Relaxed structures from a DFT study of Zr on Co's site in Co (P63/mmc)

They can include metastable forms and reference structures, such as a clean host or a free molecule. Learned potentials proposed many of the starting structures, and made any amorphous part.

A periodic cell (Co95Zr, net moment 158.1 μB), relaxed in RPBE:
96
Lattice="10.0649 0 0 -5.0325 8.7165 0 0 0 12.2159" pbc="T T T"
Co 2.614 1.443 1.013
Co 5.036 1.449 1.013
Co 7.458 1.443 1.013
Zr 0.002 1.453 1.013
Co 3.787 3.638 1.013
Co 6.285 3.638 1.013
Co -1.292 3.72 1.013
Co 1.299 3.72 1.013
Co -2.508 5.815 1.013
Co 0.004 5.83 1.013
Co 2.516 5.815 1.013
Co 5.036 5.802 1.013
Co -3.714 7.915 1.013
Co 3.722 7.915 1.013
Co -1.239 7.983 1.013
Co 1.247 7.983 1.013
Co 2.497 2.893 3.025
Co 5.036 2.905 3.05
Co 7.575 2.893 3.026
Co 3.777 5.087 3.05
Co 5.036 7.291 3.025
Co 3.79 0.723 3.06
Co 6.282 0.723 3.06
Co -1.257 5.099 3.06
Co 1.264 5.098 3.06
Co 6.296 5.087 3.05
Co -2.503 7.257 3.06
Co 0.003 7.265 3.062
Co 2.51 7.257 3.06
Co 1.314 0.697 3.153
Co 8.758 0.697 3.153
Co 0.004 2.967 3.153
Co 0.004 1.454 5.091
Co 2.533 1.463 5.108
Co 5.036 1.458 5.094
Co 7.539 1.462 5.109
Co -1.269 3.64 5.108
Co 1.276 3.64 5.108
Co 3.78 3.634 5.075
Co 6.292 3.634 5.075
Co -2.516 5.81 5.093
Co 0.004 5.811 5.093
Co 2.524 5.81 5.093
Co 5.036 5.81 5.075
Co -3.771 7.975 5.108
Co -1.256 7.992 5.093
Co 1.263 7.992 5.093
Co 3.779 7.975 5.108
Co 1.267 0.725 7.12
Co 3.784 0.722 7.12
Co 6.289 0.722 7.121
Co 8.805 0.725 7.121
Co 0.004 2.913 7.121
Co 2.525 2.91 7.12
Co 5.036 2.91 7.12
Co 7.547 2.91 7.121
Co -1.252 5.094 7.121
Co 1.26 5.094 7.12
Co 3.78 5.084 7.12
Co 6.292 5.085 7.121
Co -2.505 7.263 7.121
Co 0.004 7.265 7.12
Co 2.512 7.263 7.121
Co 5.036 7.259 7.121
Co 2.533 1.463 9.134
Co 5.036 1.459 9.149
Co 7.539 1.463 9.134
Co -1.269 3.641 9.134
Co 1.276 3.641 9.134
Co -2.516 5.81 9.148
Co 0.004 5.811 9.149
Co 2.524 5.81 9.149
Co -3.772 7.976 9.134
Co -1.256 7.992 9.149
Co 1.263 7.992 9.149
Co 3.779 7.976 9.134
Co 0.004 1.454 9.151
Co 3.78 3.635 9.167
Co 6.292 3.635 9.167
Co 5.036 5.81 9.166
Co 1.314 0.698 11.089
Co 8.759 0.698 11.089
Co 0.004 2.967 11.089
Co 3.79 0.723 11.181
Co 6.282 0.723 11.181
Co 2.497 2.894 11.216
Co 5.036 2.905 11.191
Co 7.575 2.894 11.216
Co -1.257 5.099 11.181
Co 1.264 5.099 11.181
Co 3.777 5.087 11.191
Co 6.296 5.087 11.191
Co -2.503 7.257 11.181
Co 0.004 7.265 11.18
Co 2.51 7.257 11.181
Co 5.036 7.292 11.216

A periodic cell (Co95Zr, net moment 153.2 μB), relaxed in RPBE:
96
Lattice="10.0649 0 0 -5.0325 8.7165 0 0 0 12.2159" pbc="T T T"
Co 2.61 1.443 1.018
Co 5.032 1.447 1.018
Co 7.455 1.443 1.018
Zr 0 1.453 1.018
Co 3.783 3.637 1.018
Co 6.282 3.637 1.018
Co -1.296 3.718 1.018
Co 1.296 3.718 1.018
Co -2.511 5.814 1.018
Co 0 5.827 1.018
Co 2.511 5.814 1.018
Co 5.032 5.801 1.018
Co -3.719 7.914 1.018
Co 3.719 7.914 1.018
Co -1.244 7.982 1.018
Co 1.244 7.982 1.018
Co 2.493 2.892 3.032
Co 7.572 2.892 3.032
Co 5.032 7.291 3.032
Co 3.786 0.723 3.065
Co 6.279 0.723 3.065
Co 5.032 2.904 3.056
Co -1.261 5.096 3.065
Co 1.261 5.096 3.065
Co 3.773 5.086 3.056
Co 6.292 5.086 3.056
Co -2.507 7.256 3.065
Co 0 7.264 3.066
Co 2.507 7.256 3.065
Co 1.31 0.696 3.159
Co 8.755 0.696 3.159
Co 0 2.966 3.159
Co 0 1.453 5.096
Co 2.53 1.461 5.114
Co 5.032 1.457 5.098
Co 7.535 1.461 5.114
Co -1.272 3.64 5.114
Co 1.272 3.64 5.114
Co 3.777 3.633 5.08
Co 6.288 3.633 5.08
Co -2.52 5.809 5.098
Co 0 5.81 5.098
Co 2.52 5.809 5.098
Co 5.032 5.808 5.08
Co -3.775 7.974 5.114
Co -1.259 7.991 5.098
Co 1.259 7.991 5.098
Co 3.775 7.974 5.114
Co 1.263 0.724 7.126
Co 3.78 0.721 7.126
Co 6.285 0.721 7.126
Co 8.802 0.724 7.126
Co 0 2.911 7.126
Co 2.521 2.908 7.126
Co 5.032 2.908 7.126
Co 7.544 2.908 7.126
Co -1.256 5.092 7.126
Co 1.256 5.092 7.126
Co 3.777 5.083 7.126
Co 6.288 5.083 7.126
Co -2.509 7.262 7.126
Co 0 7.264 7.126
Co 2.509 7.262 7.126
Co 5.032 7.258 7.126
Co 2.53 1.461 9.138
Co 7.535 1.461 9.138
Co -1.272 3.64 9.138
Co 1.272 3.64 9.138
Co -3.775 7.974 9.138
Co 3.775 7.974 9.138
Co 0 1.453 9.156
Co 5.032 1.457 9.154
Co 3.777 3.633 9.171
Co 6.288 3.633 9.171
Co -2.52 5.809 9.154
Co 0 5.81 9.153
Co 2.52 5.809 9.154
Co 5.032 5.808 9.171
Co -1.259 7.991 9.153
Co 1.259 7.991 9.153
Co 1.31 0.696 11.093
Co 8.755 0.696 11.093
Co 0 2.966 11.093
Co 3.786 0.723 11.187
Co 6.279 0.723 11.187
Co 2.493 2.892 11.22
Co 5.032 2.904 11.196
Co 7.572 2.892 11.22
Co -1.261 5.096 11.187
Co 1.261 5.096 11.187
Co 3.773 5.086 11.196
Co 6.292 5.086 11.196
Co -2.507 7.256 11.187
Co 0 7.264 11.185
Co 2.507 7.256 11.187
Co 5.032 7.291 11.22

A periodic cell (Co95Zr, net moment 146.3 μB), relaxed in PBEsol:
96
Lattice="9.825 0 0 -4.9125 8.5087 0 0 0 11.9028" pbc="T T T"
Zr 0 1.418 0.992
Co 2.544 1.411 0.992
Co 4.912 1.412 0.992
Co 7.281 1.411 0.992
Co 3.691 3.549 0.992
Co 6.134 3.549 0.992
Co -1.266 3.625 0.992
Co 1.266 3.625 0.992
Co -2.451 5.676 0.992
Co 0 5.685 0.992
Co 2.451 5.676 0.992
Co 4.912 5.664 0.992
Co -3.634 7.727 0.992
Co 3.634 7.727 0.992
Co -1.218 7.793 0.992
Co 1.218 7.793 0.992
Co 3.695 0.706 2.987
Co 6.13 0.706 2.987
Co 2.436 2.825 2.959
Co 4.912 2.834 2.977
Co 7.389 2.825 2.959
Co -1.231 4.974 2.987
Co 1.231 4.974 2.987
Co 3.683 4.964 2.977
Co 6.142 4.964 2.977
Co -2.448 7.083 2.987
Co 0 7.091 2.984
Co 2.448 7.083 2.987
Co 4.912 7.113 2.959
Co 1.278 0.68 3.071
Co 8.547 0.68 3.071
Co 0 2.894 3.071
Co 0 1.418 4.964
Co 2.469 1.425 4.982
Co 4.912 1.422 4.966
Co 7.356 1.425 4.982
Co 3.686 3.546 4.952
Co 6.139 3.546 4.952
Co -1.241 3.553 4.982
Co 1.241 3.553 4.982
Co -2.46 5.67 4.966
Co 0 5.672 4.966
Co 2.46 5.67 4.966
Co 4.912 5.671 4.952
Co -3.684 7.785 4.982
Co -1.229 7.8 4.966
Co 1.229 7.8 4.966
Co 3.684 7.785 4.982
Co 1.231 0.707 6.943
Co 3.689 0.704 6.943
Co 6.136 0.704 6.943
Co 8.594 0.707 6.943
Co 0 2.84 6.943
Co 2.461 2.839 6.943
Co 4.912 2.839 6.943
Co 7.364 2.839 6.943
Co -1.226 4.97 6.943
Co 1.226 4.97 6.943
Co 3.687 4.962 6.943
Co 6.138 4.962 6.943
Co -2.45 7.089 6.943
Co 0 7.091 6.943
Co 2.45 7.089 6.943
Co 4.912 7.085 6.943
Co 0 1.418 8.923
Co 2.469 1.425 8.905
Co 4.912 1.422 8.92
Co 7.356 1.425 8.905
Co 3.686 3.546 8.935
Co 6.139 3.546 8.935
Co -1.241 3.553 8.905
Co 1.241 3.553 8.905
Co -2.46 5.67 8.92
Co 0 5.672 8.92
Co 2.46 5.67 8.92
Co 4.912 5.671 8.935
Co -3.684 7.785 8.905
Co -1.229 7.8 8.92
Co 1.229 7.8 8.92
Co 3.684 7.785 8.905
Co 1.278 0.68 10.815
Co 8.547 0.68 10.815
Co 0 2.894 10.815
Co 3.695 0.706 10.899
Co 6.13 0.706 10.899
Co 2.436 2.825 10.927
Co 4.912 2.834 10.91
Co 7.389 2.825 10.927
Co -1.231 4.974 10.899
Co 1.231 4.974 10.899
Co 3.683 4.964 10.91
Co 6.142 4.964 10.91
Co -2.448 7.083 10.899
Co 0 7.091 10.902
Co 2.448 7.083 10.899
Co 4.912 7.113 10.927
